Relaxed point defects in SiIn3Li3Se4Te4 (P-4)

Each is one defect in a periodic cell, named by the atoms that it adds and removes. Nearby atoms may have rearranged, and its site needn't be the most stable one. Unless it was free, the lattice is the bulk crystal's, which may come from another functional.

One Se vacancy (In12Li12Se15Si4Te16, charge +2), loosely relaxed in r2SCAN+rVV10:
59
Lattice="-12.6106 0 0 0 -12.6106 0 -6.3053 -6.3053 11.1143" pbc="T T T"
Si -9.513 -3.068 0.032
Se -7.493 -7.694 0.669
Se -4.711 -4.551 0.916
Se -4.554 -10.882 0.959
Se -7.914 -1.766 1.009
Se -1.623 -1.766 0.989
Se -1.515 -8.135 1.051
Se -10.979 -4.478 1.054
Li -9.594 -6.56 1.714
Li -9.514 -12.599 1.787
Li -3.092 -6.252 1.935
Li -3.25 -12.78 2.058
In -6.238 -9.353 2.319
In -6.352 -3.263 2.505
In -12.643 -3.126 2.561
In -13.201 -9.322 3.128
Te -8.08 -10.988 3.639
Te -8.076 -5.003 3.813
Te -4.682 -14.17 3.944
Te -10.998 -7.905 3.923
Te -4.524 -7.8 3.856
Te -10.932 -14.049 3.981
Te -14.33 -4.808 3.968
Te -14.528 -11.409 4.247
In -6.459 -12.538 5.346
In -6.293 -6.36 5.47
Li -9.431 -3.237 5.475
Li -15.777 -15.772 5.634
Li -9.477 -9.539 5.55
In -12.612 -6.269 5.61
Li -3.283 -9.434 5.696
In -12.521 -12.698 5.811
Te -7.794 -14.281 7.056
Te -5.172 -10.764 7.121
Te -7.795 -8.027 7.126
Te -4.845 -4.642 7.145
Te -14.066 -8.014 7.233
Te -11.13 -4.56 7.218
Te -11.13 -10.892 7.332
Te -14.303 -14.313 7.603
In -9.362 -12.616 8.609
In -16.154 -12.371 8.572
In -15.779 -6.299 8.573
In -9.356 -6.273 8.557
Li -6.24 -15.667 8.917
Li -12.613 -9.413 9.223
Li -6.413 -9.268 9.226
Li -12.117 -16.625 9.729
Se -10.699 -14.378 10.031
Se -14.556 -10.862 9.983
Se -7.885 -17.288 10.07
Se -10.768 -7.903 10.085
Si -14.937 -15.108 10.158
Se -17.053 -14.265 10.24
Se -8.028 -11.013 10.199
Se -17.188 -7.754 10.26
Se -14.54 -17.319 10.392
Si -9.305 -15.822 11.074
Si -9.452 -9.465 11.113

One Se vacancy (In12Li12Se15Si4Te16, charge -2), relaxed in r2SCAN+rVV10:
59
Lattice="-12.6106 0 0 0 -12.6106 0 -6.3053 -6.3053 11.1143" pbc="T T T"
Si -3.089 -9.453 0.002
Si -9.481 -3.134 0.014
Si -3.186 -3.147 0.007
Si -9.503 -9.231 0.611
Se -7.607 -7.799 0.776
Se -4.677 -10.84 0.933
Se -4.671 -4.554 1.03
Se -10.947 -4.537 1.05
Se -1.686 -1.735 0.995
Se -7.997 -1.771 1.077
Se -1.606 -8.276 1.162
Li -9.452 -12.223 1.573
In -12.263 -10.334 1.91
Li -3.004 -6.309 2.004
Li -9.371 -6.372 2.069
Li -3.186 -12.571 2.167
In -6.223 -9.283 2.411
In -6.347 -3.188 2.545
In -12.595 -3.09 2.501
Te -10.966 -8.025 3.628
Te -7.972 -11.013 3.779
Te -10.927 -13.952 3.857
Te -14.242 -4.799 3.937
Te -4.62 -14.136 3.95
Te -14.414 -11.111 4
Te -4.509 -7.754 3.984
Te -8.041 -4.832 4.012
Li -9.496 -9.404 5.438
In -12.438 -6.461 5.352
In -12.782 -12.653 5.545
In -6.32 -12.515 5.469
Li -15.719 -15.78 5.622
Li -9.581 -15.707 5.569
Li -15.735 -9.471 5.648
In -6.262 -6.309 5.586
Te -7.796 -14.238 7.113
Te -11.154 -10.932 7.1
Te -4.845 -10.908 7.229
Te -7.805 -8.02 7.174
Te -14.071 -7.896 7.162
Te -11.247 -4.652 7.19
Te -4.834 -4.578 7.25
Te -14.089 -14.377 7.355
In -9.483 -12.577 8.567
In -9.477 -6.284 8.563
In -15.853 -12.687 8.694
In -15.717 -6.234 8.689
Li -12.623 -9.455 8.928
Li -6.314 -15.605 9.087
Li -6.343 -9.457 9.081
Li -12.782 -15.882 9.473
Se -8.037 -17.276 10.039
Se -10.783 -14.319 10.007
Se -14.418 -10.902 10.044
Se -10.868 -7.968 10.069
Se -17.183 -7.926 10.125
Se -8.094 -10.987 10.151
Se -17.188 -14.193 10.343
Se -14.646 -17.35 10.514

One Se vacancy (In12Li12Se15Si4Te16, charge +1, atomic moments summing to 0.6 μB), relaxed in r2SCAN+rVV10:
59
Lattice="-12.6106 0 0 0 -12.6106 0 -6.3053 -6.3053 11.1143" pbc="T T T"
Si -9.492 -3.115 0.002
Se -7.565 -7.759 0.776
Se -4.582 -10.837 0.943
Se -4.705 -4.563 0.917
Se -1.6 -8.014 0.952
Se -10.981 -4.513 1.012
Se -7.901 -1.801 0.984
Se -1.637 -1.777 0.976
Li -9.447 -12.573 1.76
Li -9.611 -6.556 1.753
Li -3.233 -12.723 2.045
Li -3.114 -6.203 2.038
In -6.225 -9.338 2.384
In -6.335 -3.257 2.509
In -12.586 -3.103 2.524
In -13.221 -9.211 2.999
Te -8.031 -11.01 3.695
Te -4.644 -14.172 3.944
Te -10.888 -13.985 3.862
Te -11.005 -7.874 3.895
Te -4.513 -7.777 3.924
Te -8.064 -4.965 3.853
Te -14.292 -4.737 3.992
Te -14.511 -11.297 4.105
In -6.413 -12.562 5.385
Li -9.484 -9.525 5.53
In -6.275 -6.302 5.516
Li -9.478 -3.168 5.45
In -12.599 -6.257 5.611
Li -15.68 -15.684 5.717
In -12.662 -12.81 5.72
Li -15.838 -9.447 5.696
Te -7.807 -14.281 7.066
Te -5.045 -10.854 7.146
Te -7.773 -8.025 7.128
Te -11.182 -10.922 7.181
Te -14.062 -7.979 7.248
Te -11.118 -4.575 7.241
Te -4.804 -4.598 7.18
Te -14.136 -14.427 7.749
In -9.449 -12.591 8.534
In -16.06 -12.526 8.608
In -15.769 -6.285 8.631
In -9.35 -6.288 8.576
Li -6.251 -15.63 8.947
Li -12.569 -9.487 9.137
Li -6.377 -9.351 9.17
Li -12.246 -16.637 9.745
Se -10.774 -14.378 9.948
Se -14.517 -10.902 9.976
Se -7.913 -17.255 10.082
Se -8.073 -11.006 10.121
Se -10.794 -7.913 10.077
Se -17.191 -7.832 10.216
Si -15.021 -15.193 10.255
Se -17.121 -14.263 10.36
Se -14.644 -17.426 10.583
Si -9.361 -15.766 11.029
Si -9.461 -9.469 11.093

One Se vacancy (In12Li12Se15Si4Te16, charge -1, atomic moments summing to 0.6 μB), relaxed in r2SCAN+rVV10:
59
Lattice="-12.6106 0 0 0 -12.6106 0 -6.3053 -6.3053 11.1143" pbc="T T T"
Si -3.067 -9.455 0.027
Si -9.482 -3.186 0.005
Si -3.162 -3.15 0
Si -9.653 -9.324 0.379
Se -7.817 -7.919 0.825
Se -4.669 -10.836 0.949
Se -10.958 -4.576 1.045
Se -4.653 -4.563 1.008
Se -7.947 -1.824 1.004
Se -1.675 -1.742 1.004
Se -1.561 -8.209 1.125
Li -9.374 -12.391 1.638
Li -3.014 -6.3 2.004
Li -3.15 -12.565 2.141
In -12.113 -9.884 2.099
Li -9.378 -6.318 2.126
In -6.284 -9.341 2.417
In -6.295 -3.184 2.529
In -12.59 -3.106 2.494
Te -10.883 -13.985 3.831
Te -8.028 -11.042 3.797
Te -4.609 -14.099 3.944
Te -14.231 -11.083 3.885
Te -10.916 -7.836 3.864
Te -4.556 -7.764 3.917
Te -14.281 -4.769 3.943
Te -8.012 -4.793 3.997
In -12.689 -12.649 5.53
In -6.356 -12.546 5.468
Li -15.7 -9.477 5.515
Li -9.475 -9.429 5.528
In -12.555 -6.331 5.505
Li -15.73 -15.743 5.616
Li -9.593 -15.729 5.568
In -6.279 -6.32 5.559
Te -7.845 -14.245 7.109
Te -11.157 -10.924 7.148
Te -4.818 -10.913 7.137
Te -14.113 -7.95 7.19
Te -7.785 -8.009 7.195
Te -4.83 -4.594 7.208
Te -14.046 -14.37 7.308
Te -11.246 -4.594 7.287
In -15.832 -12.678 8.601
In -9.49 -12.58 8.608
In -9.463 -6.281 8.593
In -15.804 -6.306 8.661
Li -6.375 -15.667 8.978
Li -12.63 -9.466 8.999
Li -6.308 -9.504 9.029
Li -12.778 -15.85 9.532
Se -14.427 -10.964 10.042
Se -8.015 -17.287 10.092
Se -10.786 -14.286 10.107
Se -8.067 -10.987 10.145
Se -10.854 -7.967 10.081
Se -17.248 -14.224 10.172
Se -17.209 -7.968 10.156
Se -14.702 -17.387 10.489

One Te vacancy (In12Li12Se16Si4Te15, charge +2), loosely relaxed in r2SCAN+rVV10:
59
Lattice="-12.6106 0 0 0 -12.6106 0 -6.3053 -6.3053 11.1143" pbc="T T T"
Si -9.549 -3.197 0.005
Si -9.47 -9.37 0.119
Si -3.1 -3.201 0.069
Se -7.705 -8.064 0.747
Se -4.645 -10.734 0.839
Se -7.969 -1.837 0.938
Se -1.669 -7.961 0.987
Se -10.999 -4.608 1.048
Se -4.669 -4.596 0.983
Se -1.622 -1.831 1.127
Li -8.865 -5.946 1.42
In -13.199 -10.222 1.668
Li -3.454 -12.807 1.831
Li -9.481 -12.532 1.798
Se -10.664 -10.211 1.906
Li -3.227 -6.313 2.182
In -6.241 -9.431 2.466
In -6.374 -3.238 2.507
In -12.492 -3.125 2.592
Te -14.489 -11.322 3.821
Te -7.89 -11.176 3.826
Te -4.604 -14.232 3.876
Te -10.809 -14.007 3.913
Te -8.117 -4.931 3.895
Te -4.584 -7.827 3.985
Te -14.13 -4.932 3.972
In -12.638 -12.629 5.504
In -6.187 -12.616 5.475
Li -9.359 -9.609 5.525
Li -15.61 -9.45 5.522
In -6.335 -6.313 5.514
Li -15.686 -3.199 5.515
Li -9.457 -3.152 5.533
In -12.866 -5.905 6.168
Te -7.802 -14.209 7.088
Te -4.702 -10.955 7.122
Te -11.256 -10.79 7.123
Te -4.822 -4.614 7.119
Te -14.015 -14.401 7.215
Te -7.802 -8.018 7.168
Te -14.08 -8.013 7.389
Te -10.992 -4.483 7.482
In -9.453 -12.452 8.461
In -15.786 -12.756 8.57
In -15.972 -6.37 8.669
In -9.35 -6.38 8.746
Li -6.289 -15.649 8.84
Li -6.283 -9.55 8.928
Li -12.576 -9.48 9.36
Li -12.779 -15.76 9.504
Se -10.847 -14.135 9.92
Se -14.472 -11.038 10.114
Se -8.045 -10.967 10.088
Se -7.943 -17.122 10.171
Se -17.226 -14.284 10.181
Se -17.317 -7.995 10.193
Se -14.622 -17.416 10.303
Se -10.783 -7.884 10.308
Si -9.493 -15.548 11.019

One Te vacancy (In12Li12Se16Si4Te15, charge -2), loosely relaxed in r2SCAN+rVV10:
59
Lattice="-12.6106 0 0 0 -12.6106 0 -6.3053 -6.3053 11.1143" pbc="T T T"
Si -3.233 -9.408 0.025
Si -3.193 -3.151 0.066
Se -10.961 -10.828 0.932
Se -4.708 -10.863 1.035
Se -1.801 -7.999 0.994
Se -10.982 -4.576 0.997
Se -7.992 -1.771 0.996
Se -8.033 -8.08 1.066
Se -4.653 -4.587 1.09
Se -1.708 -1.806 1.161
Li -9.551 -12.613 2.073
Li -9.679 -6.464 2.128
Li -3.026 -12.427 2.241
Li -3.064 -6.249 2.277
In -12.042 -8.654 2.421
In -6.342 -9.463 2.51
In -6.369 -3.183 2.499
In -12.656 -3.281 2.596
Te -13.992 -10.731 3.73
Te -10.954 -14.129 3.944
Te -8.097 -4.858 3.942
Te -4.667 -14.118 3.95
Te -8.087 -11.085 3.974
Te -4.661 -7.816 3.986
Te -13.921 -5.17 4.117
In -12.679 -12.453 5.394
In -11.81 -7.058 5.448
Li -15.667 -3.376 5.417
Li -15.658 -9.502 5.507
Li -9.642 -9.261 5.519
Li -9.505 -15.767 5.648
In -6.372 -12.616 5.591
In -6.364 -6.314 5.594
Te -14.163 -14.217 6.997
Te -4.826 -10.884 7.139
Te -14.102 -7.977 7.137
Te -11.147 -4.702 7.149
Te -11.142 -10.908 7.174
Te -7.885 -7.977 7.222
Te -4.845 -4.608 7.185
Te -7.818 -14.297 7.275
In -15.775 -12.604 8.566
In -15.731 -6.335 8.577
Li -12.649 -15.739 8.743
In -9.546 -12.611 8.672
In -9.509 -6.222 8.698
Li -6.338 -9.462 8.995
Li -12.69 -9.419 8.963
Li -6.314 -15.83 9.135
Se -14.3 -17.225 9.984
Se -10.994 -14.313 10.034
Se -17.12 -14.279 10.057
Se -14.381 -10.979 10.103
Se -8.111 -10.941 10.131
Se -17.185 -7.956 10.115
Se -8.103 -17.275 10.24
Se -10.889 -7.975 10.151
Si -15.737 -15.833 11.06
Si -15.797 -9.481 11.098

One Te vacancy (In12Li12Se16Si4Te15, charge +1, atomic moments summing to 0.6 μB), loosely relaxed in r2SCAN+rVV10:
59
Lattice="-12.6106 0 0 0 -12.6106 0 -6.3053 -6.3053 11.1143" pbc="T T T"
Si -9.578 -3.153 0.035
Si -9.429 -9.292 0.29
Se -4.641 -10.845 0.798
Se -7.6 -8.019 0.785
Se -4.732 -4.508 0.906
Se -8.055 -1.767 1.016
Se -1.684 -1.734 1.042
Se -1.576 -8.293 1.099
Se -11.027 -4.566 1.071
Li -8.88 -5.947 1.435
In -13.046 -10.73 1.624
Li -3.234 -6.432 1.724
Li -9.431 -12.304 1.823
Li -3.311 -12.662 2.108
Se -10.523 -9.939 2.17
In -6.124 -9.452 2.464
In -6.399 -3.185 2.497
In -12.585 -3.058 2.541
Te -14.274 -4.904 3.819
Te -4.572 -14.277 3.912
Te -10.913 -13.941 3.883
Te -7.752 -11.204 3.855
Te -4.482 -7.739 3.891
Te -8.106 -4.905 3.891
Te -14.493 -11.205 4.067
Li -9.479 -9.643 5.289
Li -9.479 -15.686 5.458
In -6.11 -12.642 5.528
In -6.306 -6.339 5.459
In -12.742 -12.705 5.601
Li -15.7 -9.347 5.635
Li -15.693 -3.228 5.582
In -12.997 -5.828 6.027
Te -7.871 -8.088 6.989
Te -7.774 -14.234 7.087
Te -11.21 -10.875 7.107
Te -4.862 -4.63 7.149
Te -4.712 -10.965 7.223
Te -11.074 -4.456 7.335
Te -14.031 -14.48 7.369
Te -14.08 -7.932 7.406
In -9.421 -12.505 8.498
In -9.41 -6.377 8.519
In -15.781 -12.76 8.659
In -15.967 -6.316 8.732
Li -6.279 -15.616 8.921
Li -6.369 -9.503 8.902
Li -12.492 -9.619 9.274
Li -12.662 -15.883 9.625
Se -8.016 -17.216 9.909
Se -10.767 -14.172 10.026
Se -8.057 -10.958 10.13
Se -10.824 -7.895 10.099
Se -14.476 -10.988 10.163
Se -17.344 -7.986 10.171
Se -17.202 -14.246 10.303
Se -14.669 -17.399 10.448
Si -9.404 -15.699 11.006
Si -9.458 -9.43 11.1

One Te vacancy (In12Li12Se16Si4Te15, charge -1, atomic moments summing to 0.6 μB), relaxed in r2SCAN+rVV10:
59
Lattice="-12.6106 0 0 0 -12.6106 0 -6.3053 -6.3053 11.1143" pbc="T T T"
Si -3.199 -3.161 0.004
Si -9.523 -3.101 0.007
Si -9.475 -9.474 0.074
Se -4.678 -10.875 0.985
Se -7.911 -8.109 1.036
Se -1.716 -8.039 0.983
Se -11.012 -4.518 0.996
Se -4.692 -4.548 1.039
Se -1.671 -1.806 1.029
Se -7.989 -1.728 1.007
Se -10.961 -10.691 1.246
Li -8.939 -5.89 1.499
Li -9.541 -12.605 2.087
Li -3.083 -12.546 2.073
Li -3.108 -6.261 2.123
In -6.266 -9.492 2.528
In -6.321 -3.105 2.52
In -12.689 -3.225 2.577
In -12.445 -8.94 2.826
Te -10.979 -14.116 3.944
Te -4.578 -14.085 3.94
Te -14.284 -10.994 3.866
Te -8.045 -4.81 3.916
Te -8.003 -11.132 3.958
Te -4.597 -7.807 3.963
Te -14.124 -5.05 4.038
In -12.139 -6.922 5.242
In -12.713 -12.562 5.488
In -6.32 -6.3 5.547
Li -15.699 -3.28 5.5
Li -9.522 -15.776 5.597
In -6.29 -12.62 5.598
Li -15.765 -9.505 5.612
Li -9.485 -9.434 5.559
Te -11.177 -4.765 7.051
Te -14.12 -14.303 7.163
Te -7.81 -14.317 7.2
Te -11.181 -10.907 7.154
Te -14.097 -8.011 7.16
Te -7.823 -7.989 7.182
Te -4.856 -4.585 7.185
Te -4.841 -10.915 7.259
In -15.779 -12.652 8.637
In -9.53 -12.63 8.597
In -15.739 -6.3 8.551
In -9.496 -6.253 8.609
Li -12.618 -15.897 8.899
Li -12.675 -9.451 9.029
Li -6.341 -15.752 9.107
Li -6.357 -9.441 9.093
Se -10.922 -14.342 10.011
Se -14.411 -17.27 10.12
Se -8.13 -10.98 10.099
Se -10.877 -7.96 10.1
Se -17.189 -7.891 10.106
Se -8.074 -17.3 10.16
Se -17.161 -14.255 10.174
Se -14.414 -10.979 10.196
Si -9.479 -15.752 11.111

One Li vacancy (In12Li11Se16Si4Te16, charge -1), loosely relaxed in r2SCAN+rVV10:
59
Lattice="-12.6106 0 0 0 -12.6106 0 -6.3053 -6.3053 11.1143" pbc="T T T"
Si -9.453 -9.455 0.005
Si -3.15 -9.456 0
Se -10.95 -10.856 1.01
Se -4.659 -10.855 0.998
Se -7.952 -8.05 1.001
Se -1.644 -8.057 1.005
Se -10.931 -4.562 1.021
Se -4.648 -4.545 0.999
Se -7.973 -1.73 1.009
Se -1.652 -1.75 0.998
Li -3.161 -12.612 2.102
Li -3.152 -6.308 2.101
Li -9.392 -12.536 2.203
Li -9.521 -6.393 2.199
In -6.332 -9.489 2.514
In -12.58 -9.423 2.519
In -6.318 -3.151 2.475
In -12.601 -3.148 2.478
Te -10.924 -14.109 3.941
Te -4.644 -14.1 3.94
Te -14.302 -11.119 3.924
Te -4.613 -7.805 3.926
Te -14.278 -4.819 3.935
Te -7.994 -4.813 3.931
Te -8.071 -10.952 4.068
Te -10.841 -7.972 4.08
In -6.368 -12.569 5.516
In -12.548 -6.344 5.519
Li -15.76 -15.762 5.571
Li -9.453 -15.765 5.572
In -12.581 -12.561 5.58
Li -15.754 -9.456 5.561
In -6.339 -6.357 5.578
Te -10.976 -10.86 7.048
Te -7.943 -8.04 7.055
Te -14.089 -14.272 7.194
Te -7.79 -14.293 7.194
Te -4.826 -10.917 7.173
Te -14.085 -7.988 7.185
Te -11.122 -4.617 7.19
Te -4.832 -4.642 7.181
In -15.777 -12.594 8.623
In -9.494 -12.584 8.588
In -15.762 -6.32 8.619
In -9.426 -6.324 8.59
Li -12.532 -9.54 8.924
Li -6.381 -9.39 8.919
Li -12.601 -15.767 9.026
Li -6.305 -15.769 9.022
Se -14.368 -17.264 10.104
Se -8.06 -17.268 10.113
Se -17.163 -14.261 10.113
Se -10.852 -14.253 10.113
Se -8.057 -10.956 10.098
Se -14.354 -10.941 10.097
Se -17.178 -7.975 10.095
Se -10.859 -7.957 10.096
Si -15.761 -9.453 11.111
Si -9.456 -9.453 11.096

One Si vacancy (In12Li12Se16Si3Te16, charge -4), loosely relaxed in r2SCAN+rVV10:
59
Lattice="-12.6106 0 0 0 -12.6106 0 -6.3053 -6.3053 11.1143" pbc="T T T"
Si -9.45 -3.164 0.003
Se -11.431 -11.395 0.892
Se -7.511 -7.49 0.885
Se -4.656 -4.584 0.959
Se -1.634 -1.716 0.956
Se -4.613 -10.75 1.131
Se -1.686 -8.161 1.127
Li -9.942 -7.135 1.149
Se -7.995 -1.825 1.126
Li -9.005 -11.875 1.188
Se -10.88 -4.495 1.161
Li -3.154 -12.613 2.137
Li -3.135 -6.298 2.134
In -12.611 -9.817 2.405
In -6.317 -9.086 2.384
In -6.367 -3.301 2.527
In -12.535 -3.007 2.517
Te -7.982 -10.964 3.699
Te -10.935 -7.949 3.717
Te -4.647 -14.176 3.9
Te -14.258 -4.739 3.896
Te -10.899 -13.998 4.033
Te -8.021 -4.903 4.048
Te -14.398 -11.194 4.102
Te -4.527 -7.703 4.083
In -6.402 -12.538 5.377
In -12.517 -6.373 5.39
Li -9.454 -9.462 5.473
Li -15.762 -15.771 5.643
Li -9.465 -15.751 5.583
Li -15.767 -9.438 5.592
In -12.684 -12.697 5.703
In -6.229 -6.215 5.71
Te -4.919 -10.851 7.029
Te -7.68 -14.309 7.091
Te -13.995 -8.058 7.054
Te -11.237 -4.596 7.096
Te -11.053 -10.965 7.205
Te -7.855 -7.957 7.206
Te -14.234 -14.294 7.392
Te -4.664 -4.641 7.401
In -9.309 -12.67 8.577
In -9.59 -6.24 8.569
In -16.129 -12.641 8.691
In -15.4 -6.292 8.727
Li -12.595 -9.483 8.99
Li -6.304 -9.46 8.978
Li -18.129 -16.24 9.933
Li -13.384 -15.248 9.948
Se -10.784 -14.335 9.936
Se -14.476 -10.932 9.944
Se -8.113 -17.218 9.958
Se -17.058 -7.998 9.983
Se -10.882 -7.949 10.135
Se -17.697 -13.825 10.219
Se -8.019 -10.974 10.153
Se -13.89 -17.663 10.262
Si -9.45 -15.768 11.088
Si -9.451 -9.455 11.106

One Si vacancy (In12Li12Se16Si3Te16, charge -3, atomic moments summing to 0.6 μB), loosely relaxed in r2SCAN+rVV10:
59
Lattice="-12.6106 0 0 0 -12.6106 0 -6.3053 -6.3053 11.1143" pbc="T T T"
Se -11.197 -11.048 0.668
Se -7.455 -7.459 0.901
Se -4.638 -4.627 0.93
Se -4.696 -10.792 1.033
Se -7.89 -1.821 0.978
Se -1.625 -1.766 1.014
Se -1.736 -8.132 1.079
Li -9.903 -7.144 1.145
Se -10.773 -4.512 1.258
Li -9.303 -12.347 1.689
Li -3.199 -12.622 2.069
Li -3.139 -6.289 2.179
In -12.577 -9.675 2.339
In -6.31 -9.106 2.375
In -6.354 -3.325 2.483
In -12.519 -3.072 2.533
Te -7.962 -10.972 3.737
Te -10.914 -7.91 3.763
Te -4.635 -14.2 3.861
Te -14.226 -4.766 3.949
Te -10.864 -13.983 3.976
Te -14.308 -11.169 3.977
Te -8.031 -4.903 4.003
Te -4.501 -7.75 4.077
In -6.354 -12.567 5.365
Li -9.438 -9.469 5.492
In -12.501 -6.364 5.479
Li -15.744 -15.753 5.624
Li -9.46 -15.755 5.591
Li -15.63 -9.413 5.59
In -6.226 -6.233 5.625
In -12.649 -12.657 5.671
Te -4.835 -10.855 6.949
Te -7.651 -14.322 7.085
Te -11.04 -10.948 7.214
Te -13.976 -7.984 7.224
Te -7.806 -7.967 7.168
Te -11.223 -4.595 7.208
Te -4.703 -4.64 7.319
Te -14.197 -14.279 7.354
In -9.279 -12.665 8.568
In -9.493 -6.272 8.572
In -16.115 -12.638 8.661
In -15.582 -6.305 8.793
Li -6.283 -9.538 8.898
Li -12.552 -9.523 9.076
Li -5.765 -16.027 9.607
Se -10.754 -14.418 9.826
Se -14.471 -10.95 9.93
Li -13.366 -15.212 9.973
Se -8.06 -17.312 10.092
Se -17.15 -8.057 10.051
Se -10.808 -7.978 10.122
Se -17.709 -13.735 10.215
Se -7.971 -11.006 10.159
Se -14.705 -17.334 10.6
Si -9.467 -15.804 11.073
Si -15.741 -9.495 11.11
Si -9.41 -9.497 11.113

One In vacancy (In11Li12Se16Si4Te16, charge -3), loosely relaxed in r2SCAN+rVV10:
59
Lattice="-12.6106 0 0 0 -12.6106 0 -6.3053 -6.3053 11.1143" pbc="T T T"
Si -9.463 -9.479 0.024
Si -3.151 -3.134 0.022
Se -1.648 -8.066 0.949
Se -10.971 -4.536 0.943
Se -4.6 -10.88 1.028
Se -7.941 -8.073 1.021
Se -4.671 -4.534 1.029
Se -8.005 -1.716 1.036
Se -10.912 -10.871 1.073
Se -1.693 -1.746 1.065
Li -9.484 -6.296 2.072
Li -3.137 -6.319 2.085
Li -9.614 -12.78 2.343
Li -2.998 -12.465 2.326
In -6.292 -9.503 2.485
In -6.32 -3.102 2.493
In -12.737 -9.558 2.558
In -12.493 -3.061 2.561
Te -10.929 -7.813 3.871
Te -4.605 -7.833 3.949
Te -14.295 -4.807 3.876
Te -8.012 -4.786 3.94
Te -4.609 -14.113 3.973
Te -7.995 -11.114 3.962
Te -11.171 -14.006 4.167
Te -14.073 -11.228 4.154
Li -9.509 -15.639 5.493
Li -15.708 -9.588 5.502
In -12.61 -6.315 5.488
In -6.305 -6.3 5.547
Li -15.634 -15.721 5.639
In -6.302 -12.608 5.609
Li -9.54 -9.472 5.626
Te -11.192 -11.114 6.934
Te -14.005 -14.048 6.957
Te -11.139 -4.613 7.141
Te -7.807 -14.284 7.232
Te -4.811 -10.928 7.241
Te -14.083 -8.005 7.157
Te -7.796 -7.986 7.194
Te -4.796 -4.605 7.172
In -9.563 -12.482 8.532
In -15.678 -12.734 8.552
In -15.714 -6.298 8.602
In -9.517 -6.31 8.607
Li -12.784 -15.611 8.781
Li -12.44 -9.633 8.795
Li -6.301 -15.74 9.029
Li -6.308 -9.498 9.056
Se -10.872 -14.304 10.023
Se -14.358 -10.922 10.05
Se -8.079 -17.275 10.075
Se -14.336 -17.222 10.075
Se -10.892 -8 10.078
Se -17.144 -7.94 10.077
Se -17.155 -14.257 10.164
Se -8.081 -10.973 10.162
Si -9.474 -15.751 11.075
Si -15.746 -9.458 11.084

One In vacancy (In11Li12Se16Si4Te16, charge -2, atomic moments summing to 0.6 μB), loosely relaxed in r2SCAN+rVV10:
59
Lattice="-12.6106 0 0 0 -12.6106 0 -6.3053 -6.3053 11.1143" pbc="T T T"
Si -9.459 -3.125 0.003
Se -10.914 -10.849 1.011
Se -7.928 -8.071 1.016
Se -1.633 -8.061 0.952
Se -10.979 -4.544 0.951
Se -4.684 -4.536 1.021
Se -1.692 -1.767 1.005
Se -4.571 -10.89 1.085
Se -8.03 -1.699 1.086
Li -9.458 -6.287 2.076
Li -3.161 -6.332 2.08
Li -9.65 -12.726 2.319
Li -2.961 -12.516 2.305
In -12.682 -9.52 2.513
In -6.3 -9.503 2.499
In -12.552 -3.106 2.514
In -6.314 -3.101 2.503
Te -10.911 -7.811 3.885
Te -14.32 -4.812 3.889
Te -4.598 -14.098 3.979
Te -8.008 -11.129 3.973
Te -4.608 -7.84 3.957
Te -8.011 -4.774 3.951
Te -11.257 -14.004 4.113
Te -13.988 -11.232 4.109
Li -9.551 -15.627 5.485
Li -15.673 -9.594 5.49
In -12.615 -6.316 5.489
Li -15.586 -15.666 5.624
In -6.303 -12.611 5.615
Li -9.594 -9.53 5.617
In -6.304 -6.298 5.551
Te -13.845 -14.016 7.031
Te -11.357 -11.163 7.007
Te -14.096 -8 7.15
Te -11.133 -4.618 7.134
Te -7.843 -14.278 7.217
Te -4.772 -10.934 7.219
Te -7.815 -8.004 7.182
Te -4.777 -4.588 7.16
In -15.605 -12.646 8.573
In -9.625 -12.563 8.557
In -15.722 -6.295 8.603
In -9.51 -6.31 8.605
Li -12.706 -15.671 8.847
Li -12.516 -9.572 8.858
Li -6.301 -15.741 9.02
Li -6.304 -9.498 9.042
Se -8.069 -17.285 10.082
Se -14.313 -17.239 10.068
Se -17.09 -14.256 10.072
Se -10.888 -14.325 10.1
Se -8.138 -10.972 10.075
Se -14.338 -10.897 10.128
Se -10.913 -7.983 10.069
Se -17.155 -7.931 10.085
Si -15.733 -15.775 11.104
Si -9.454 -15.775 11.107
Si -9.489 -9.448 11.103

One interstitial Se atom (In12Li12Se17Si4Te16, charge -2), loosely relaxed in r2SCAN+rVV10:
61
Lattice="-12.6106 0 0 0 -12.6106 0 -6.3053 -6.3053 11.1143" pbc="T T T"
Si -2.952 -9.448 0.014
Si -9.469 -3.12 0.058
Si -3.153 -3.136 0.108
Se -7.536 -11.296 0.243
Se -7.871 -7.953 0.919
Se -10.908 -10.788 0.978
Se -1.568 -7.912 0.984
Se -11.105 -4.434 0.962
Se -4.614 -4.571 1.129
Se -1.631 -1.724 1.083
Se -4.2 -10.916 1.153
Se -7.957 -1.858 1.172
Li -9.759 -6.467 1.64
Li -9.209 -12.397 2.023
In -6.429 -9.781 2.166
Li -3.168 -6.37 2.29
Li -3.055 -12.741 2.38
In -12.539 -9.372 2.398
In -6.349 -3.291 2.648
In -12.587 -3.055 2.636
Te -4.783 -8.055 3.785
Te -8.25 -4.957 3.785
Te -14.191 -11.012 3.921
Te -10.888 -7.748 3.934
Te -10.813 -14.011 3.977
Te -4.685 -14.174 4.095
Te -8.066 -11.016 4.147
Te -14.311 -4.727 4.071
In -6.616 -6.646 5.277
Li -3.179 -9.441 5.506
Li -9.429 -15.8 5.636
In -12.488 -12.421 5.57
In -12.567 -6.275 5.602
In -6.363 -12.56 5.655
Li -9.559 -9.388 5.673
Li -15.789 -15.757 5.877
Te -5.145 -4.915 6.77
Te -13.969 -14.072 7.184
Te -4.787 -10.876 7.217
Te -14.079 -8.031 7.16
Te -7.718 -14.327 7.312
Te -7.887 -8.087 7.31
Te -11.169 -4.594 7.335
Te -11.063 -10.852 7.357
In -15.936 -6.359 8.38
In -9.452 -12.664 8.72
In -15.809 -12.612 8.719
In -9.398 -6.247 8.737
Se -15.432 -16.45 8.815
Li -5.804 -15.79 8.985
Li -6.239 -9.49 9.147
Li -12.627 -9.355 9.138
Li -12.852 -16.09 9.401
Se -7.844 -17.161 10.008
Se -10.818 -14.407 10.133
Se -14.388 -10.889 10.134
Se -8.081 -10.95 10.201
Se -17.13 -7.862 10.161
Se -10.837 -7.904 10.248
Se -17.151 -14.021 10.418
Si -15.499 -15.884 11.07
